Relaxed structures: Pnma GdScO3(100) on Fm-3m NaCl(110)

1 cell of GdScO3(100) on 2 of NaCl(110), with [001] along [001]; the film is strained by +1.8% and −0.7% in the plane and −0.2% along its normal. The learned potential PET-MAD placed the film on the substrate, for up to three pairs of terminations. DFT then relaxed up to 6 Å on each side of the interface, with the rest of the substrate held and the rest of the film rigid, and the same atoms of each slab alone.

The interface (20 Cl, 14 Gd, 20 Na, 42 O and 14 Sc atoms), relaxed in r2SCAN+rVV10:
110
Lattice="0 5.5514 0 -7.8509 0 0 0 0 51.84" pbc="T T F"
Cl -5.883 0 6.778
Cl -1.958 0 6.778
Na -5.893 2.779 6.978
Na -1.967 2.779 6.978
Na -7.845 0.002 8.696
Na -3.919 0.002 8.696
Cl -3.927 2.776 8.791
Cl -0.001 2.776 8.791
Cl -5.887 0 10.717
Cl -1.962 0 10.717
Na -5.892 2.776 10.764
Na -1.966 2.776 10.764
Na -3.926 0 12.699
Na 0 0 12.699
Cl -3.926 2.776 12.699
Cl 0 2.776 12.699
Cl -5.888 0 14.662
Cl -1.963 0 14.662
Na -5.888 2.776 14.662
Na -1.963 2.776 14.662
Na -3.926 0 16.624
Na 0 0 16.624
Cl -3.926 2.776 16.624
Cl 0 2.776 16.624
Cl -5.888 0 18.587
Cl -1.963 0 18.587
Na -5.888 2.776 18.587
Na -1.963 2.776 18.587
Na -7.842 0.008 20.514
Na -3.936 0.006 20.514
Cl -3.912 2.782 20.572
Cl -0.014 2.783 20.573
Cl -1.964 0 22.414
Cl -5.891 0.021 22.468
Na -5.889 2.799 22.543
Na -1.963 2.775 22.694
Na -3.851 5.545 24.265
Na -0.08 5.536 24.265
Cl -7.686 2.769 24.575
Cl -4.088 2.777 24.563
O -3.761 0.071 26.425
O -0.202 0.069 26.424
Gd -5.907 0.815 27.14
O -1.98 3.035 27.061
Sc -3.844 3.78 27.272
Sc -0.118 3.78 27.274
O -5.906 4.206 27.489
Gd -1.981 0.899 27.576
O -7.361 2.042 28.402
O -4.452 2.04 28.403
O -3.47 4.73 29.034
O -0.494 4.734 29.034
Gd -5.903 3.537 29.742
O -1.983 1.578 29.809
Sc -3.932 0.903 30.119
Sc -0.031 0.908 30.118
O -5.907 0.212 30.319
Gd -1.98 3.756 30.458
O -7.357 2.579 31.243
O -4.456 2.568 31.248
O -3.416 5.346 31.841
O -0.549 5.377 31.846
Gd -5.91 0.983 32.615
O -1.97 2.938 32.658
Sc -3.946 3.662 32.964
Sc -0.019 3.661 32.964
Gd -1.979 0.79 33.309
O -5.922 4.381 33.269
O -7.341 1.941 34.078
O -4.472 1.976 34.084
O -3.416 4.718 34.711
O -0.547 4.749 34.706
O -1.995 1.604 35.521
Gd -5.905 3.561 35.481
Sc -3.944 0.884 35.825
Sc -0.018 0.883 35.825
O -5.894 0.161 36.131
Gd -1.986 3.759 36.173
O -4.474 2.602 36.943
O -7.339 2.567 36.95
O -3.416 5.346 37.567
O -0.549 5.377 37.572
Gd -5.91 0.983 38.34
O -1.97 2.938 38.384
Sc -3.946 3.662 38.69
Sc -0.019 3.661 38.69
Gd -1.979 0.79 39.034
O -5.922 4.381 38.995
O -7.341 1.941 39.804
O -4.472 1.976 39.81
O -3.415 4.765 40.382
O -0.553 4.753 40.387
Gd -5.909 3.56 41.159
O -1.982 1.576 41.302
Sc -7.848 0.847 41.538
Sc -3.967 0.853 41.537
O -5.907 0.144 41.899
Gd -1.986 3.808 41.882
O -7.374 2.616 42.548
O -4.441 2.62 42.55
O -3.414 5.256 43.217
O -0.552 5.253 43.218
O -1.983 3.117 44.115
Gd -5.908 0.779 44.176
Sc -7.753 3.459 44.296
Sc -4.062 3.46 44.299
Gd -1.982 0.987 44.441
O -5.907 4.244 44.724
O -7.73 1.635 45.138
O -4.085 1.635 45.14

The strained slab of Pnma GdScO3(100) alone (14 Gd, 42 O and 14 Sc atoms), relaxed in r2SCAN+rVV10:
70
Lattice="0 5.5514 0 -7.8509 0 0 0 0 32" pbc="T T F"
O -3.799 0.101 6.633
O -0.165 0.101 6.631
O -1.982 3.068 7.078
Gd -5.908 0.77 7.324
Sc -3.825 3.842 7.486
Sc -0.14 3.843 7.487
O -5.908 4.154 7.63
Gd -1.981 0.956 7.651
O -7.37 2.066 8.581
O -4.446 2.063 8.582
O -3.472 4.716 9.236
O -0.498 4.723 9.235
O -1.984 1.601 9.94
Gd -5.904 3.524 9.913
Sc -3.925 0.919 10.273
Sc -0.041 0.924 10.273
O -5.909 0.222 10.462
Gd -1.982 3.763 10.656
O -7.358 2.576 11.425
O -4.457 2.564 11.43
O -3.418 5.348 12.015
O -0.55 5.379 12.02
Gd -5.911 0.985 12.789
O -1.971 2.94 12.832
Sc -3.947 3.664 13.138
Sc -0.02 3.663 13.138
O -5.923 4.383 13.444
Gd -1.98 0.791 13.483
O -7.342 1.943 14.253
O -4.473 1.978 14.259
O -3.417 4.72 14.885
O -0.548 4.751 14.88
O -1.996 1.606 15.695
Gd -5.906 3.563 15.655
Sc -3.945 0.885 15.999
Sc -0.019 0.885 15.999
O -5.896 0.163 16.305
Gd -1.987 3.761 16.347
O -7.34 2.569 17.125
O -4.475 2.604 17.117
O -3.418 5.348 17.741
O -0.55 5.379 17.746
Gd -5.911 0.985 18.515
O -1.971 2.94 18.558
Sc -3.947 3.664 18.864
Sc -0.02 3.663 18.864
Gd -1.98 0.791 19.209
O -5.923 4.383 19.169
O -7.342 1.943 19.979
O -4.473 1.978 19.984
O -3.416 4.767 20.557
O -0.554 4.754 20.561
Gd -5.91 3.562 21.333
O -1.984 1.578 21.477
Sc -7.849 0.849 21.712
Sc -3.969 0.855 21.711
O -5.908 0.145 22.074
Gd -1.987 3.809 22.056
O -7.375 2.618 22.722
O -4.442 2.622 22.724
O -3.415 5.258 23.391
O -0.553 5.255 23.392
O -1.984 3.119 24.289
Gd -5.91 0.781 24.351
Sc -7.754 3.461 24.47
Sc -4.063 3.462 24.474
Gd -1.984 0.989 24.616
O -5.909 4.246 24.898
O -7.731 1.637 25.312
O -4.087 1.637 25.314
